Relaxed structures from a DFT study of the reaction O-Hf(C5H5)(NMe2)2* + H2O → O-Hf(C5H5)(NMe2)(OH)* + HNMe2 (co-reactant's ligand exchange; following O-H* + HfCp(NMe2)3 → O-Hf(C5H5)(NMe2)2* + HNMe2; the grafted Hf is bonded to two O and one OH of the surface) on hydroxylated monoclinic HfO2(001), with 7.6 bridging OH per nm²

They can include metastable forms and reference structures, such as a clean host or a free molecule. Learned potentials proposed many of the starting structures, and made any amorphous part.

A slab (C7H27Hf33NO73), relaxed in r2SCAN+rVV10 with the first 36 atoms held:
141
Lattice="10.179 0 0 0 10.3684 0 0 0 30" pbc="T T F"
H 3.292 1.962 6
H 8.381 1.962 6.001
H 3.289 7.146 6
H 8.379 7.145 6
O 3.831 1.323 6.473
O 8.92 1.324 6.473
O 3.829 6.508 6.472
O 8.919 6.507 6.472
H 0.565 0.193 6.641
H 5.654 0.192 6.641
H 0.564 5.377 6.64
H 5.653 5.374 6.643
O 4.339 3.886 6.775
O 9.429 3.885 6.775
O 4.34 9.07 6.774
O 9.429 9.07 6.774
O 1.188 0.791 7.1
O 6.277 0.791 7.099
O 1.187 5.975 7.099
O 6.276 5.973 7.1
Hf 2.993 4.966 7.691
Hf 8.083 4.966 7.691
Hf 2.994 10.15 7.691
Hf 8.083 10.15 7.691
Hf 5.069 2.406 7.925
Hf 10.158 2.406 7.924
Hf 5.069 7.59 7.924
Hf 10.158 7.59 7.924
O 1.733 3.438 8.218
O 6.823 3.437 8.218
O 1.733 8.621 8.218
O 6.823 8.621 8.218
O 3.591 1.225 9.029
O 8.681 1.225 9.029
O 3.592 6.409 9.028
O 8.681 6.409 9.028
O 4.035 3.885 9.317
O 9.123 3.889 9.322
O 4.034 9.069 9.305
O 9.124 9.071 9.304
O 0.814 1.648 9.836
O 5.905 1.643 9.823
O 0.811 6.829 9.845
O 5.909 6.82 9.827
Hf 2.457 2.781 10.208
Hf 7.546 2.773 10.205
Hf 2.465 7.955 10.199
Hf 7.556 7.951 10.195
Hf 4.691 0.221 10.646
Hf 9.786 0.22 10.647
Hf 4.714 5.397 10.658
Hf 9.8 5.397 10.67
O 1.289 9.44 10.94
O 6.381 9.44 10.928
O 1.307 4.269 10.958
O 6.398 4.256 10.963
O 3.12 1.332 11.598
O 8.219 1.329 11.583
O 3.134 6.506 11.602
O 8.222 6.508 11.609
O 3.627 3.847 11.892
O 8.718 3.844 11.905
O 3.609 9.026 11.859
O 8.706 9.013 11.851
O 0.344 0.89 12.537
O 5.458 0.926 12.498
O 5.473 6.094 12.518
O 0.357 6.067 12.57
Hf 2.038 10.119 12.813
Hf 7.143 10.146 12.781
Hf 2.077 4.95 12.864
Hf 7.163 4.956 12.853
Hf 4.257 7.553 13.249
Hf 4.267 2.392 13.263
Hf 9.398 2.416 13.283
Hf 9.358 7.582 13.262
O 0.922 3.458 13.604
O 5.959 3.498 13.621
O 0.84 8.677 13.628
O 5.912 8.723 13.609
O 7.825 1.278 14.138
O 2.701 1.265 14.163
O 2.692 6.47 14.188
O 7.801 6.486 14.205
O 3.152 9.112 14.414
O 8.24 9.141 14.379
O 3.228 3.947 14.504
O 8.291 3.971 14.505
O 5.014 1.649 15.191
O 4.985 6.917 15.166
O 10.105 1.757 15.282
O 10.024 6.99 15.333
Hf 1.72 2.745 15.534
Hf 6.716 2.715 15.476
Hf 1.682 7.897 15.537
Hf 6.707 7.967 15.451
Hf 8.849 0.201 15.738
Hf 3.744 0.16 15.767
Hf 8.89 5.432 15.908
Hf 3.84 5.396 15.966
O 0.511 4.392 16.205
O 0.495 9.571 16.341
O 5.578 9.565 16.348
O 5.574 4.167 16.429
H 1.132 5.055 16.612
O 2.425 1.244 16.718
O 7.468 1.215 16.684
O 2.261 6.37 16.702
O 7.213 6.383 16.671
H 6.222 10.219 16.708
H 1.117 10.205 16.756
O 8.046 8.948 16.892
O 7.925 3.699 16.999
O 2.971 8.928 16.968
O 2.876 3.793 17.078
H 8.756 8.369 17.186
H 3.595 8.299 17.349
H 3.449 3.097 17.414
H 8.463 3.051 17.464
O 4.805 6.221 17.829
Hf 6.577 5.024 18.057
N 8.896 5.598 18.319
H 4.134 6.23 18.517
H 9.92 3.742 18.559
H 8.122 7.531 18.742
H 9.901 7.456 18.698
H 5.58 2.041 18.824
H 0.72 5.159 18.86
C 9.888 4.748 18.979
C 8.986 6.905 18.974
C 5.808 2.941 19.377
H 3.863 4.012 19.447
C 4.911 3.976 19.706
H 7.985 2.708 19.771
C 7.086 3.298 19.864
H 9.698 4.661 20.058
H 9.021 6.796 20.068
C 5.637 4.979 20.399
C 6.977 4.551 20.508
H 5.234 5.901 20.792
H 7.777 5.091 20.991

A slab (C7H27Hf33NO73), relaxed in r2SCAN+rVV10 with the first 36 atoms held:
141
Lattice="10.179 0 0 0 10.3684 0 0 0 30" pbc="T T F"
H 3.292 1.962 6
H 8.381 1.962 6.001
H 3.289 7.146 6
H 8.379 7.145 6
O 3.831 1.323 6.473
O 8.92 1.324 6.473
O 3.829 6.508 6.472
O 8.919 6.507 6.472
H 0.565 0.193 6.641
H 5.654 0.192 6.641
H 0.564 5.377 6.64
H 5.653 5.374 6.643
O 4.339 3.886 6.775
O 9.429 3.885 6.775
O 4.34 9.07 6.774
O 9.429 9.07 6.774
O 1.188 0.791 7.1
O 6.277 0.791 7.099
O 1.187 5.975 7.099
O 6.276 5.973 7.1
Hf 2.993 4.966 7.691
Hf 8.083 4.966 7.691
Hf 2.994 10.15 7.691
Hf 8.083 10.15 7.691
Hf 5.069 2.406 7.925
Hf 10.158 2.406 7.924
Hf 5.069 7.59 7.924
Hf 10.158 7.59 7.924
O 1.733 3.438 8.218
O 6.823 3.437 8.218
O 1.733 8.621 8.218
O 6.823 8.621 8.218
O 3.591 1.225 9.029
O 8.681 1.225 9.029
O 3.592 6.409 9.028
O 8.681 6.409 9.028
O 4.035 3.885 9.317
O 9.123 3.889 9.322
O 4.034 9.069 9.305
O 9.124 9.071 9.304
O 0.814 1.648 9.837
O 5.905 1.643 9.824
O 0.812 6.829 9.845
O 5.909 6.82 9.828
Hf 2.457 2.781 10.208
Hf 7.547 2.773 10.204
Hf 2.465 7.955 10.199
Hf 7.556 7.95 10.194
Hf 4.692 0.221 10.646
Hf 9.786 0.219 10.647
Hf 4.713 5.396 10.658
Hf 9.8 5.397 10.67
O 1.29 9.44 10.94
O 6.381 9.439 10.928
O 1.307 4.268 10.959
O 6.398 4.256 10.963
O 3.12 1.332 11.598
O 8.219 1.329 11.583
O 3.134 6.506 11.602
O 8.222 6.507 11.61
O 3.627 3.847 11.892
O 8.718 3.843 11.904
O 3.609 9.025 11.86
O 8.707 9.013 11.852
O 0.344 0.889 12.537
O 5.458 0.925 12.498
O 5.473 6.093 12.519
O 0.356 6.066 12.571
Hf 2.038 10.118 12.813
Hf 7.143 10.145 12.781
Hf 2.077 4.949 12.864
Hf 7.163 4.955 12.853
Hf 4.256 7.553 13.249
Hf 4.266 2.391 13.263
Hf 9.398 2.415 13.282
Hf 9.358 7.582 13.262
O 0.922 3.457 13.604
O 5.959 3.497 13.621
O 0.84 8.677 13.629
O 5.911 8.722 13.61
O 7.825 1.277 14.138
O 2.701 1.264 14.164
O 2.692 6.47 14.187
O 7.801 6.484 14.205
O 3.152 9.112 14.414
O 8.24 9.14 14.379
O 3.228 3.946 14.504
O 8.291 3.97 14.503
O 5.014 1.648 15.19
O 4.984 6.917 15.168
O 10.105 1.756 15.283
O 10.023 6.99 15.333
Hf 1.72 2.744 15.534
Hf 6.716 2.714 15.474
Hf 1.682 7.896 15.537
Hf 6.707 7.966 15.452
Hf 8.85 0.2 15.738
Hf 3.745 0.16 15.767
Hf 8.889 5.43 15.906
Hf 3.841 5.395 15.967
O 0.511 4.392 16.204
O 0.495 9.569 16.341
O 5.579 9.565 16.349
O 5.575 4.166 16.427
H 1.132 5.056 16.61
O 2.428 1.244 16.719
O 7.469 1.214 16.684
O 2.261 6.369 16.702
O 7.212 6.38 16.671
H 6.223 10.219 16.709
H 1.117 10.202 16.758
O 8.048 8.946 16.893
O 7.927 3.697 16.996
O 2.971 8.927 16.968
O 2.876 3.792 17.078
H 8.759 8.367 17.182
H 3.444 3.094 17.417
H 3.593 8.297 17.351
H 8.462 3.046 17.459
O 4.806 6.218 17.831
Hf 6.578 5.021 18.057
N 8.891 5.595 18.323
H 4.137 6.227 18.521
H 9.918 3.739 18.56
H 8.116 7.527 18.742
H 9.894 7.45 18.716
H 5.546 2.045 18.808
H 0.718 5.157 18.858
C 9.885 4.746 18.98
C 8.976 6.899 18.982
C 5.788 2.937 19.367
H 3.859 4.032 19.453
H 7.964 2.671 19.748
C 4.907 3.981 19.707
C 7.074 3.274 19.85
H 9.699 4.658 20.06
H 8.999 6.788 20.076
C 5.649 4.97 20.404
C 6.984 4.523 20.504
H 5.26 5.895 20.805
H 7.793 5.049 20.987

A slab (C7H27Hf33NO73), relaxed in r2SCAN+rVV10 with the first 36 atoms held:
141
Lattice="10.179 0 0 0 10.3684 0 0 0 30" pbc="T T F"
H 3.292 1.962 6
H 8.381 1.962 6.001
H 3.289 7.146 6
H 8.379 7.145 6
O 3.831 1.323 6.473
O 8.92 1.324 6.473
O 3.829 6.508 6.472
O 8.919 6.507 6.472
H 0.565 0.193 6.641
H 5.654 0.192 6.641
H 0.564 5.377 6.64
H 5.653 5.374 6.643
O 4.339 3.886 6.775
O 9.429 3.885 6.775
O 4.34 9.07 6.774
O 9.429 9.07 6.774
O 1.188 0.791 7.1
O 6.277 0.791 7.099
O 1.187 5.975 7.099
O 6.276 5.973 7.1
Hf 2.993 4.966 7.691
Hf 8.083 4.966 7.691
Hf 2.994 10.15 7.691
Hf 8.083 10.15 7.691
Hf 5.069 2.406 7.925
Hf 10.158 2.406 7.924
Hf 5.069 7.59 7.924
Hf 10.158 7.59 7.924
O 1.733 3.438 8.218
O 6.823 3.437 8.218
O 1.733 8.621 8.218
O 6.823 8.621 8.218
O 3.591 1.225 9.029
O 8.681 1.225 9.029
O 3.592 6.409 9.028
O 8.681 6.409 9.028
O 4.035 3.885 9.317
O 9.123 3.889 9.322
O 4.034 9.069 9.305
O 9.124 9.071 9.304
O 0.814 1.648 9.836
O 5.905 1.643 9.824
O 0.811 6.829 9.845
O 5.909 6.82 9.828
Hf 2.457 2.781 10.208
Hf 7.547 2.773 10.205
Hf 2.465 7.955 10.199
Hf 7.556 7.95 10.195
Hf 4.692 0.221 10.647
Hf 9.786 0.219 10.647
Hf 4.713 5.396 10.658
Hf 9.8 5.397 10.67
O 1.289 9.439 10.94
O 6.381 9.439 10.928
O 1.307 4.268 10.959
O 6.397 4.256 10.963
O 3.12 1.332 11.598
O 8.219 1.329 11.584
O 3.134 6.506 11.602
O 8.222 6.508 11.609
O 3.627 3.847 11.892
O 8.718 3.843 11.904
O 3.609 9.025 11.86
O 8.707 9.013 11.852
O 0.344 0.89 12.537
O 5.458 0.925 12.498
O 5.473 6.093 12.519
O 0.356 6.066 12.571
Hf 2.038 10.118 12.813
Hf 7.143 10.145 12.782
Hf 2.077 4.95 12.864
Hf 7.163 4.955 12.853
Hf 4.256 7.553 13.25
Hf 4.267 2.391 13.263
Hf 9.397 2.415 13.283
Hf 9.358 7.582 13.262
O 0.921 3.458 13.605
O 5.959 3.498 13.621
O 0.84 8.678 13.629
O 5.911 8.723 13.61
O 7.825 1.277 14.138
O 2.702 1.264 14.163
O 2.692 6.47 14.187
O 7.802 6.485 14.205
O 3.152 9.111 14.415
O 8.24 9.14 14.379
O 3.228 3.946 14.504
O 8.291 3.97 14.503
O 5.014 1.648 15.191
O 4.984 6.917 15.167
O 10.104 1.756 15.283
O 10.024 6.99 15.333
Hf 1.719 2.745 15.534
Hf 6.716 2.715 15.475
Hf 1.683 7.896 15.538
Hf 6.706 7.966 15.452
Hf 8.85 0.2 15.739
Hf 3.744 0.16 15.767
Hf 8.889 5.431 15.906
Hf 3.841 5.395 15.967
O 0.51 4.391 16.206
O 0.495 9.569 16.342
O 5.578 9.564 16.349
O 5.574 4.167 16.429
H 1.131 5.054 16.614
O 2.426 1.244 16.719
O 7.47 1.215 16.685
O 2.262 6.37 16.702
O 7.213 6.381 16.67
H 6.222 10.218 16.709
H 1.117 10.204 16.757
O 8.046 8.947 16.893
O 7.927 3.698 16.997
O 2.971 8.928 16.968
O 2.875 3.792 17.078
H 8.754 8.368 17.19
H 3.595 8.299 17.35
H 3.444 3.094 17.416
H 8.461 3.047 17.46
O 4.806 6.221 17.831
Hf 6.578 5.023 18.058
N 8.891 5.598 18.323
H 4.137 6.23 18.52
H 9.919 3.744 18.562
H 8.111 7.528 18.745
H 9.891 7.457 18.708
H 5.573 2.041 18.816
H 0.717 5.163 18.863
C 9.885 4.75 18.982
C 8.975 6.904 18.98
C 5.803 2.938 19.373
H 3.861 4.014 19.446
C 4.909 3.974 19.705
H 7.979 2.696 19.766
C 7.082 3.289 19.861
H 9.696 4.662 20.062
H 9.006 6.794 20.074
C 5.637 4.972 20.401
C 6.977 4.54 20.509
H 5.237 5.895 20.797
H 7.778 5.077 20.994

A slab (C7H27Hf33NO73), relaxed in r2SCAN+rVV10 with the first 36 atoms held:
141
Lattice="10.179 0 0 0 10.3684 0 0 0 30" pbc="T T F"
H 3.292 1.962 6
H 8.381 1.962 6.001
H 3.289 7.146 6
H 8.379 7.145 6
O 3.831 1.323 6.473
O 8.92 1.324 6.473
O 3.829 6.508 6.472
O 8.919 6.507 6.472
H 0.565 0.193 6.641
H 5.654 0.192 6.641
H 0.564 5.377 6.64
H 5.653 5.374 6.643
O 4.339 3.886 6.775
O 9.429 3.885 6.775
O 4.34 9.07 6.774
O 9.429 9.07 6.774
O 1.188 0.791 7.1
O 6.277 0.791 7.099
O 1.187 5.975 7.099
O 6.276 5.973 7.1
Hf 2.993 4.966 7.691
Hf 8.083 4.966 7.691
Hf 2.994 10.15 7.691
Hf 8.083 10.15 7.691
Hf 5.069 2.406 7.925
Hf 10.158 2.406 7.924
Hf 5.069 7.59 7.924
Hf 10.158 7.59 7.924
O 1.733 3.438 8.218
O 6.823 3.437 8.218
O 1.733 8.621 8.218
O 6.823 8.621 8.218
O 3.591 1.225 9.029
O 8.681 1.225 9.029
O 3.592 6.409 9.028
O 8.681 6.409 9.028
O 4.031 3.886 9.32
O 9.125 3.888 9.32
O 4.036 9.07 9.306
O 9.123 9.072 9.307
O 0.812 1.649 9.834
O 5.908 1.64 9.827
O 0.814 6.828 9.843
O 5.907 6.819 9.83
Hf 2.454 2.78 10.211
Hf 7.553 2.768 10.203
Hf 2.467 7.956 10.201
Hf 7.552 7.952 10.196
Hf 9.786 0.22 10.648
Hf 4.696 0.221 10.65
Hf 4.699 5.401 10.656
Hf 9.805 5.396 10.669
O 1.298 9.447 10.935
O 6.378 9.436 10.942
O 1.307 4.262 10.971
O 6.386 4.251 10.954
O 3.125 1.332 11.597
O 8.22 1.327 11.586
O 3.134 6.508 11.597
O 8.222 6.511 11.601
O 8.714 3.839 11.894
O 3.624 3.85 11.904
O 3.621 9.017 11.862
O 8.704 9.026 11.861
O 0.363 0.905 12.526
O 5.447 0.914 12.519
O 5.462 6.089 12.525
O 0.358 6.074 12.563
Hf 7.138 4.94 12.817
Hf 2.054 10.131 12.805
Hf 7.132 10.133 12.809
Hf 2.086 4.964 12.879
Hf 9.361 7.59 13.249
Hf 4.268 2.404 13.279
Hf 9.397 2.398 13.276
Hf 4.271 7.566 13.266
O 0.891 3.503 13.639
O 5.953 3.502 13.631
O 0.843 8.689 13.599
O 5.941 8.688 13.64
O 7.827 1.263 14.14
O 2.7 1.285 14.166
O 2.713 6.501 14.169
O 7.783 6.462 14.178
O 3.163 9.133 14.398
O 8.25 9.118 14.418
O 8.263 3.931 14.47
O 3.218 3.975 14.531
O 5.02 1.679 15.211
O 10.103 1.761 15.275
O 5.002 6.931 15.27
O 10.022 6.974 15.272
Hf 6.705 2.759 15.522
Hf 1.668 7.903 15.496
Hf 6.755 7.923 15.515
Hf 1.707 2.78 15.554
Hf 3.74 0.181 15.76
Hf 8.842 0.218 15.751
Hf 8.85 5.396 15.752
Hf 3.864 5.412 16.057
O 0.463 4.41 16.305
O 0.469 9.569 16.317
O 5.594 9.583 16.307
O 5.599 4.208 16.44
H 1.105 5.099 16.636
O 2.422 1.264 16.712
O 7.506 1.295 16.692
O 7.391 6.335 16.742
O 2.225 6.38 16.658
H 6.215 10.218 16.721
H 1.096 10.177 16.758
O 2.915 8.954 16.923
O 8.032 8.97 16.967
O 2.878 3.789 17.087
O 8.064 3.87 17.094
H 8.741 8.399 17.278
H 8.665 3.209 17.449
H 3.473 8.304 17.359
H 3.409 3.083 17.469
H 6.058 7.753 18.09
H 5.359 1.74 18.238
Hf 6.47 4.799 18.321
N 4.655 6.126 18.292
C 5.206 7.444 18.688
H 4.457 8.244 18.654
H 2.907 5.09 18.945
H 8 6.753 18.926
C 5.698 2.431 18.996
H 7.866 1.985 19.082
H 2.822 6.83 19.084
C 3.49 5.969 19.193
C 7.033 2.564 19.447
O 7.693 5.961 19.374
H 3.837 3.455 19.632
C 4.902 3.336 19.722
H 5.547 7.416 19.73
H 3.803 5.922 20.242
C 7.057 3.545 20.457
C 5.747 4.041 20.615
H 7.934 3.918 20.961
H 5.449 4.822 21.298
